Relaxed structures from a DFT study of interstitial O at the coincidence interface of Si-terminated CoSi2(111) with Ti(0001)

They can include metastable forms and reference structures, such as a clean host or a free molecule. Learned potentials proposed many of the starting structures, and made any amorphous part.

A slab (Co35OSi70Ti48, net moment 14.4 μB), relaxed in r2SCAN with the first 33 atoms held:
154
Lattice="9.3964 3.255 0 -7.5171 6.51 0 0 0 35.7" pbc="T T F"
Ti -2.58 3.977 13.349
Ti -0.26 5.552 13.349
Ti -2.784 6.773 13.349
Ti 3.94 2.814 13.506
Ti 2.346 4.963 13.506
Ti 5.004 5.27 13.506
Ti 0.183 2.941 13.698
Ti -5.062 4.899 13.698
Ti -0.744 8.462 13.698
Ti 1.878 1.007 14.305
Ti 7.6 4.387 14.305
Ti 1.812 7.653 14.305
Si -1.721 3.299 15.64
Si 1.962 3.299 15.58
Si 5.573 3.314 15.58
Si -3.801 6.369 15.64
Si 3.755 6.434 15.58
Si -0.102 6.635 15.64
Si 0.005 0.009 15.672
Co 3.778 2.088 16.165
Co -1.875 5.434 16.181
Co 1.797 5.467 16.165
Co 5.714 5.493 16.165
Co 0.105 2.149 16.272
Co -5.709 5.362 16.272
Co -0.02 8.791 16.272
Si 3.763 4.349 17.016
Si 1.924 1.046 17.115
Si -3.763 4.343 17.086
Si 0.015 4.344 17.086
Si 7.544 4.408 17.115
Si -1.876 7.615 17.086
Si 1.822 7.593 17.115
O -2.215 3.796 5.379
Ti 5.596 6.532 6.324
Ti -1.902 5.422 6.358
Ti 4.746 1.662 6.515
Ti -0.998 2.702 6.456
Ti 3.775 4.348 6.543
Ti 0.994 4.816 6.607
Ti -4.777 6.024 6.647
Ti 2.749 7.072 6.617
Ti 0.041 7.614 6.588
Ti 1.858 2.079 6.654
Ti 6.664 3.815 6.705
Ti 0.006 0.024 6.867
Ti -0.346 5.942 8.699
Ti -3.114 6.504 8.705
Ti 4.407 7.549 8.727
Ti 3.401 2.701 8.758
Ti 0.606 3.19 8.792
Ti -2.194 3.768 8.757
Ti 5.357 4.867 8.757
Ti 2.545 5.451 8.8
Ti -1.259 8.671 8.789
Ti 1.595 8.101 8.986
Ti 1.554 0.542 9.086
Ti 8.154 4.296 9.076
Ti 4.781 1.724 11.081
Ti 3.774 4.342 11.108
Ti 0.978 4.763 11.084
Ti -1.873 5.429 11.11
Ti 5.509 6.541 11.059
Ti -0.973 2.737 11.262
Ti -4.641 5.997 11.279
Ti 0.011 7.549 11.265
Ti 1.912 2.124 11.474
Ti 6.61 3.869 11.485
Ti 2.755 7.078 11.47
Ti 0.004 0.01 12.129
Si 3.77 2.168 18.545
Si -1.874 5.434 18.546
Si 1.871 5.435 18.545
Si 5.65 5.446 18.545
Si 0.029 2.181 18.59
Si -5.643 5.413 18.59
Si -0.008 8.709 18.59
Co -3.748 4.348 19.35
Co 3.763 4.349 19.28
Co 1.906 1.087 19.363
Co 0.003 4.353 19.35
Co 7.517 4.372 19.363
Co -1.877 7.6 19.35
Co 1.867 7.588 19.363
Si 0.005 0.008 20.119
Si -1.873 3.276 20.13
Si 1.891 3.267 20.111
Si 5.636 3.268 20.111
Si -3.742 6.51 20.13
Si -0.007 6.513 20.13
Si 3.763 6.51 20.111
Si 3.764 4.35 21.619
Si 1.887 1.092 21.662
Si -3.753 4.346 21.656
Si 0.007 4.352 21.656
Si 7.522 4.354 21.662
Si -1.877 7.605 21.657
Si 1.88 7.603 21.662
Co 0.004 0.009 22.416
Co -1.871 3.265 22.427
Co 1.89 3.265 22.409
Co 5.638 3.267 22.409
Co -3.755 6.514 22.427
Co 0.002 6.521 22.427
Co 3.762 6.512 22.409
Si 0.01 2.178 23.174
Si 3.764 2.177 23.172
Si -5.637 5.427 23.174
Si -1.876 5.433 23.181
Si 1.883 5.431 23.172
Si 5.64 5.433 23.172
Si 0 8.692 23.175
Si 0.003 0.006 24.721
Si -1.876 3.262 24.728
Si 1.883 3.261 24.718
Si 5.64 3.261 24.718
Si -3.756 6.514 24.728
Si 0.001 6.516 24.728
Si 3.761 6.514 24.718
Co 0.005 2.176 25.476
Co 3.762 2.175 25.474
Co -5.636 5.427 25.476
Co -1.877 5.43 25.483
Co 1.881 5.429 25.474
Co 5.64 5.43 25.474
Co 0.001 8.687 25.477
Si 1.884 1.087 26.261
Si -3.756 4.342 26.264
Si 0.004 4.343 26.264
Si 3.762 4.343 26.259
Si 7.522 4.344 26.261
Si -1.876 7.6 26.264
Si 1.882 7.598 26.262
Si 0.003 2.174 27.779
Si 3.76 2.174 27.777
Si -5.637 5.428 27.779
Si -1.877 5.429 27.782
Si 1.881 5.43 27.778
Si 5.64 5.429 27.778
Si 0.002 8.685 27.779
Co 1.882 1.087 28.548
Co 3.761 4.343 28.545
Co 7.52 4.344 28.549
Co 1.881 7.598 28.549
Co -3.757 4.342 28.551
Co 0.003 4.343 28.551
Co -1.878 7.599 28.551
Si 0.002 0.003 29.204
Si -1.877 3.258 29.205
Si 1.882 3.257 29.202
Si 5.64 3.259 29.202
Si -3.756 6.512 29.204
Si 0.001 6.513 29.205
Si 3.76 6.513 29.203

A slab (Co35OSi70Ti48, net moment 16.5 μB), relaxed in r2SCAN with the first 33 atoms held:
154
Lattice="9.3964 3.255 0 -7.5171 6.51 0 0 0 35.7" pbc="T T F"
Ti -2.58 3.977 13.349
Ti -0.26 5.552 13.349
Ti -2.784 6.773 13.349
Ti 3.94 2.814 13.506
Ti 2.346 4.963 13.506
Ti 5.004 5.27 13.506
Ti 0.183 2.941 13.698
Ti -5.062 4.899 13.698
Ti -0.744 8.462 13.698
Ti 1.878 1.007 14.305
Ti 7.6 4.387 14.305
Ti 1.812 7.653 14.305
Si -1.721 3.299 15.64
Si 1.962 3.299 15.58
Si 5.573 3.314 15.58
Si -3.801 6.369 15.64
Si 3.755 6.434 15.58
Si -0.102 6.635 15.64
Si 0.005 0.009 15.672
Co 3.778 2.088 16.165
Co -1.875 5.434 16.181
Co 1.797 5.467 16.165
Co 5.714 5.493 16.165
Co 0.105 2.149 16.272
Co -5.709 5.362 16.272
Co -0.02 8.791 16.272
Si 3.763 4.349 17.016
Si 1.924 1.046 17.115
Si -3.763 4.343 17.086
Si 0.015 4.344 17.086
Si 7.544 4.408 17.115
Si -1.876 7.615 17.086
Si 1.822 7.593 17.115
Ti 4.764 1.658 6.499
Ti 3.781 4.337 6.507
Ti 0.966 4.822 6.501
Ti -1.861 5.42 6.533
Ti 5.604 6.527 6.499
Ti 1.897 2.098 6.627
Ti -0.937 2.649 6.594
Ti 6.662 3.827 6.632
Ti -4.722 6.008 6.586
Ti 2.778 7.087 6.622
Ti 0.078 7.605 6.588
Ti -7.499 6.507 6.835
Ti -2.191 3.773 8.727
Ti 2.547 5.447 8.748
Ti -0.269 5.959 8.726
Ti -3.125 6.533 8.724
Ti 3.432 2.717 8.751
Ti 0.645 3.256 8.765
Ti -4.99 4.336 8.758
Ti 5.356 4.848 8.755
Ti -1.238 8.673 8.763
Ti 1.569 0.575 9.024
Ti 8.141 4.302 9.037
Ti 1.623 8.128 9.022
Ti 4.8 1.741 11.082
Ti 3.768 4.346 11.1
Ti 0.998 4.756 11.082
Ti -1.87 5.431 11.13
Ti 5.508 6.541 11.081
Ti -0.966 2.743 11.266
Ti -4.649 5.992 11.266
Ti 0.009 7.56 11.267
Ti 1.925 2.107 11.478
Ti 6.625 3.871 11.482
Ti 2.753 7.059 11.478
Ti 0.008 0.008 12.129
Si 3.77 2.167 18.545
Si -1.873 5.433 18.547
Si 1.871 5.433 18.544
Si 5.652 5.445 18.546
Si 0.029 2.18 18.59
Si -5.644 5.411 18.59
Si -0.008 8.708 18.59
Co 3.765 4.349 19.28
Co 0.003 4.352 19.348
Co 1.907 1.084 19.363
Co -3.749 4.348 19.35
Co 7.519 4.37 19.362
Co -1.877 7.599 19.351
Co 1.866 7.586 19.364
Si 0.006 0.005 20.12
Si -1.873 3.275 20.133
Si 1.892 3.266 20.107
Si 5.637 3.268 20.113
Si -3.742 6.508 20.131
Si -0.008 6.51 20.132
Si 3.764 6.51 20.111
Si 3.765 4.348 21.618
Si 1.888 1.086 21.662
Si -3.751 4.344 21.658
Si 0.007 4.35 21.652
Si 7.525 4.352 21.66
Si -1.878 7.606 21.659
Si 1.88 7.599 21.664
Co 0.006 0.003 22.418
Co -1.868 3.263 22.427
Co 1.892 3.261 22.402
Co 5.64 3.271 22.413
Co -3.754 6.512 22.431
Co -0.003 6.518 22.43
Co 3.763 6.509 22.41
Si 0.012 2.175 23.165
Si 3.767 2.176 23.169
Si -5.634 5.423 23.184
Si -1.877 5.428 23.194
Si 1.882 5.426 23.164
Si 5.644 5.434 23.182
Si 0.001 8.69 23.173
Si -1.872 3.26 24.723
Si 1.89 3.259 24.708
Si 5.643 3.273 24.72
Si -7.506 6.5 24.723
Si -3.755 6.513 24.731
Si -0.012 6.505 24.73
Si 3.763 6.515 24.718
Co 0.011 2.167 25.461
Co 3.769 2.178 25.471
Co -5.623 5.418 25.49
Co -1.895 5.415 25.506
Co 1.881 5.427 25.46
Co 5.646 5.451 25.493
Co -0.001 8.678 25.473
Si 0.004 4.331 26.241
Si 7.529 4.341 26.24
Si 3.767 4.35 26.247
Si 1.894 1.081 26.253
Si -3.766 4.346 26.345
Si -1.874 7.593 26.263
Si 1.884 7.591 26.259
Si 0.035 2.153 27.747
Si 3.767 2.184 27.768
Si -5.611 5.414 27.799
Si -1.874 5.404 27.788
Si 1.875 5.421 27.756
Si 5.656 5.436 27.779
Si 0.001 8.678 27.772
Co 1.887 1.083 28.543
Co -0.002 4.318 28.522
Co 3.782 4.35 28.532
Co 7.527 4.356 28.52
Co 1.88 7.604 28.547
Co -1.867 7.572 28.552
Co -3.782 4.351 28.737
Si -0.011 0.009 29.189
Si 5.65 3.24 29.184
Si 1.895 3.264 29.195
Si 0.024 6.495 29.19
Si 3.669 6.471 29.196
Si -3.759 6.603 29.205
Si -1.761 3.189 29.363
O -2.862 3.825 30.348

A slab (Co35OSi70Ti48, net moment 16.7 μB), relaxed in r2SCAN with the first 33 atoms held:
154
Lattice="9.3964 3.255 0 -7.5171 6.51 0 0 0 35.7" pbc="T T F"
Ti -2.58 3.977 13.349
Ti -0.26 5.552 13.349
Ti -2.784 6.773 13.349
Ti 3.94 2.814 13.506
Ti 2.346 4.963 13.506
Ti 5.004 5.27 13.506
Ti 0.183 2.941 13.698
Ti -5.062 4.899 13.698
Ti -0.744 8.462 13.698
Ti 1.878 1.007 14.305
Ti 7.6 4.387 14.305
Ti 1.812 7.653 14.305
Si -1.721 3.299 15.64
Si 1.962 3.299 15.58
Si 5.573 3.314 15.58
Si -3.801 6.369 15.64
Si 3.755 6.434 15.58
Si -0.102 6.635 15.64
Si 0.005 0.009 15.672
Co 3.778 2.088 16.165
Co -1.875 5.434 16.181
Co 1.797 5.467 16.165
Co 5.714 5.493 16.165
Co 0.105 2.149 16.272
Co -5.709 5.362 16.272
Co -0.02 8.791 16.272
Si 3.763 4.349 17.016
Si 1.924 1.046 17.115
Si -3.763 4.343 17.086
Si 0.015 4.344 17.086
Si 7.544 4.408 17.115
Si -1.876 7.615 17.086
Si 1.822 7.593 17.115
Ti 4.745 1.718 6.42
Ti 0.044 7.666 6.448
Ti 3.744 4.369 6.535
Ti 0.958 4.861 6.467
Ti -1.868 5.465 6.471
Ti 5.556 6.575 6.521
Ti 1.882 2.113 6.634
Ti -0.963 2.694 6.573
Ti 6.62 3.906 6.565
Ti -4.755 6.027 6.576
Ti 2.716 7.12 6.665
Ti 9.362 3.271 6.852
O -1.54 7.13 7.622
Ti 0.615 3.312 8.737
Ti -2.219 3.822 8.73
Ti 6.28 2.251 8.812
Ti 3.381 2.755 8.791
Ti -5.039 4.38 8.793
Ti 5.337 4.886 8.764
Ti 2.522 5.488 8.79
Ti -0.265 6.021 8.759
Ti -3.151 6.574 8.753
Ti 1.53 0.619 9.041
Ti -1.289 1.118 9.007
Ti 1.618 8.203 9.119
Ti 4.761 1.732 11.06
Ti 3.761 4.345 11.111
Ti 0.981 4.747 11.077
Ti -1.883 5.423 11.111
Ti 5.499 6.542 11.088
Ti -0.021 7.566 11.233
Ti -0.986 2.732 11.274
Ti -4.676 5.987 11.258
Ti 6.611 3.846 11.447
Ti 1.91 2.108 11.488
Ti 2.732 7.055 11.495
Ti 9.389 3.252 12.134
Si 3.769 2.167 18.545
Si -1.874 5.434 18.546
Si 1.871 5.434 18.545
Si 5.65 5.445 18.545
Si 0.029 2.181 18.59
Si -5.643 5.412 18.59
Si -0.009 8.709 18.59
Co -3.749 4.348 19.35
Co 3.763 4.348 19.28
Co 0.002 4.353 19.35
Co -1.878 7.599 19.35
Co 1.906 1.086 19.363
Co 7.517 4.371 19.363
Co 1.866 7.588 19.363
Si 0.004 0.007 20.119
Si -1.874 3.276 20.13
Si 1.891 3.266 20.111
Si 5.636 3.267 20.111
Si -3.743 6.51 20.13
Si -0.008 6.512 20.13
Si 3.763 6.51 20.111
Si 3.763 4.349 21.619
Si 1.886 1.091 21.662
Si -3.754 4.346 21.656
Si 0.006 4.351 21.656
Si 7.521 4.353 21.662
Si -1.879 7.604 21.657
Si 1.879 7.603 21.662
Co 0.003 0.008 22.416
Co -1.872 3.264 22.427
Co 1.889 3.264 22.409
Co 5.637 3.266 22.409
Co -3.757 6.513 22.427
Co 0 6.52 22.427
Co 3.761 6.511 22.409
Si 0.009 2.177 23.174
Si 3.762 2.176 23.171
Si -5.638 5.426 23.174
Si -1.877 5.432 23.18
Si 1.882 5.43 23.172
Si 5.639 5.432 23.171
Si -0.001 8.691 23.175
Si 0.001 0.004 24.72
Si -1.877 3.261 24.728
Si 1.882 3.26 24.718
Si 5.638 3.26 24.718
Si -3.757 6.513 24.727
Si -0.001 6.515 24.728
Si 3.76 6.513 24.718
Co 0.003 2.175 25.476
Co 3.76 2.174 25.474
Co -5.638 5.426 25.476
Co -1.879 5.429 25.482
Co 1.88 5.428 25.474
Co 5.639 5.429 25.474
Co 0 8.685 25.477
Si 1.882 1.086 26.261
Si -3.758 4.341 26.264
Si 0.003 4.342 26.264
Si 3.761 4.342 26.259
Si 7.52 4.343 26.261
Si -1.877 7.598 26.264
Si 1.88 7.597 26.262
Si 0.001 2.173 27.779
Si 3.758 2.173 27.777
Si -5.639 5.427 27.779
Si -1.879 5.428 27.782
Si 1.879 5.429 27.778
Si 5.638 5.428 27.777
Si 0 8.684 27.779
Co 1.881 1.085 28.548
Co 3.759 4.341 28.545
Co 7.518 4.342 28.549
Co 1.879 7.596 28.549
Co -3.758 4.34 28.551
Co 0.002 4.341 28.551
Co -1.879 7.597 28.551
Si 0.001 0.001 29.204
Si -1.878 3.256 29.204
Si 1.881 3.255 29.202
Si 5.638 3.257 29.202
Si -3.758 6.511 29.204
Si 0 6.511 29.205
Si 3.758 6.511 29.203

A slab (Co35OSi70Ti48, net moment 14.1 μB), relaxed in r2SCAN with the first 33 atoms held:
154
Lattice="9.3964 3.255 0 -7.5171 6.51 0 0 0 35.7" pbc="T T F"
Ti -2.58 3.977 13.349
Ti -0.26 5.552 13.349
Ti -2.784 6.773 13.349
Ti 3.94 2.814 13.506
Ti 2.346 4.963 13.506
Ti 5.004 5.27 13.506
Ti 0.183 2.941 13.698
Ti -5.062 4.899 13.698
Ti -0.744 8.462 13.698
Ti 1.878 1.007 14.305
Ti 7.6 4.387 14.305
Ti 1.812 7.653 14.305
Si -1.721 3.299 15.64
Si 1.962 3.299 15.58
Si 5.573 3.314 15.58
Si -3.801 6.369 15.64
Si 3.755 6.434 15.58
Si -0.102 6.635 15.64
Si 0.005 0.009 15.672
Co 3.778 2.088 16.165
Co -1.875 5.434 16.181
Co 1.797 5.467 16.165
Co 5.714 5.493 16.165
Co 0.105 2.149 16.272
Co -5.709 5.362 16.272
Co -0.02 8.791 16.272
Si 3.763 4.349 17.016
Si 1.924 1.046 17.115
Si -3.763 4.343 17.086
Si 0.015 4.344 17.086
Si 7.544 4.408 17.115
Si -1.876 7.615 17.086
Si 1.822 7.593 17.115
O -2.531 2.254 5.399
Ti -0.974 2.786 6.388
Ti -3.794 3.334 6.36
Ti 6.565 3.906 6.421
Ti 0.904 4.961 6.512
Ti 4.689 1.772 6.553
Ti 3.644 4.419 6.63
Ti -1.879 5.604 6.603
Ti -4.717 6.082 6.624
Ti 1.837 2.155 6.652
Ti 2.731 7.158 6.685
Ti 0.078 7.755 6.659
Ti 0.032 0.046 6.856
Ti 0.588 3.363 8.7
Ti -2.222 3.866 8.662
Ti -5.004 4.395 8.748
Ti 5.335 4.942 8.711
Ti -1.329 1.204 8.817
Ti 6.25 2.293 8.763
Ti 3.358 2.79 8.815
Ti 2.465 5.575 8.846
Ti -0.288 6.094 8.77
Ti -3.164 6.637 8.795
Ti 1.525 0.665 9.069
Ti 1.613 8.281 9.145
Ti 5.523 6.561 11.048
Ti 4.81 1.765 11.096
Ti 3.782 4.371 11.121
Ti 0.979 4.732 11.086
Ti -1.876 5.421 11.135
Ti -0.981 2.736 11.228
Ti -4.677 6 11.274
Ti 0.002 7.548 11.286
Ti 6.636 3.873 11.416
Ti 1.941 2.123 11.503
Ti 2.749 7.066 11.497
Ti -7.506 6.513 12.143
Si 3.77 2.168 18.545
Si -1.874 5.434 18.546
Si 1.871 5.435 18.545
Si 5.65 5.446 18.545
Si 0.029 2.181 18.59
Si -5.643 5.413 18.59
Si -0.008 8.709 18.59
Co -3.748 4.348 19.35
Co 3.764 4.349 19.28
Co -1.877 7.6 19.35
Co 1.906 1.087 19.363
Co 0.003 4.354 19.35
Co 7.517 4.372 19.363
Co 1.867 7.588 19.363
Si 0.005 0.008 20.119
Si -1.873 3.276 20.13
Si 1.891 3.267 20.111
Si 5.636 3.268 20.111
Si -3.742 6.51 20.13
Si -0.007 6.513 20.13
Si 3.763 6.511 20.111
Si 3.764 4.35 21.619
Si 1.887 1.092 21.662
Si -3.753 4.347 21.656
Si 0.007 4.352 21.656
Si 7.522 4.354 21.662
Si -1.878 7.605 21.657
Si 1.88 7.603 21.662
Co 0.004 0.009 22.416
Co -1.871 3.265 22.427
Co 1.89 3.265 22.409
Co 5.638 3.267 22.409
Co -3.755 6.514 22.427
Co 0.002 6.521 22.427
Co 3.762 6.512 22.409
Si 0.01 2.178 23.174
Si 3.764 2.177 23.171
Si -5.637 5.427 23.174
Si -1.876 5.433 23.18
Si 1.883 5.431 23.172
Si 5.64 5.433 23.171
Si 0 8.692 23.175
Si 0.003 0.006 24.72
Si -1.876 3.262 24.728
Si 1.883 3.261 24.718
Si 5.64 3.261 24.718
Si -3.756 6.514 24.728
Si 0.001 6.516 24.728
Si 3.761 6.514 24.718
Co 0.005 2.176 25.476
Co 3.762 2.175 25.474
Co -5.636 5.427 25.476
Co -1.877 5.43 25.482
Co 1.881 5.43 25.474
Co 5.64 5.43 25.474
Co 0.001 8.687 25.477
Si 1.883 1.087 26.261
Si -3.756 4.342 26.264
Si 0.004 4.343 26.264
Si 3.762 4.343 26.259
Si 7.522 4.344 26.261
Si -1.876 7.6 26.264
Si 1.882 7.598 26.262
Si 0.002 2.174 27.779
Si 3.76 2.174 27.777
Si -5.637 5.428 27.779
Si -1.878 5.429 27.782
Si 1.88 5.43 27.778
Si 5.64 5.429 27.777
Si 0.001 8.685 27.779
Co 1.882 1.087 28.548
Co 3.761 4.343 28.545
Co 7.52 4.344 28.549
Co 1.88 7.597 28.549
Co -3.757 4.342 28.551
Co 0.003 4.343 28.551
Co -1.878 7.599 28.551
Si 0.002 0.003 29.204
Si -1.877 3.258 29.204
Si 1.882 3.257 29.202
Si 5.64 3.259 29.202
Si -3.757 6.512 29.204
Si 0.001 6.513 29.204
Si 3.76 6.512 29.203
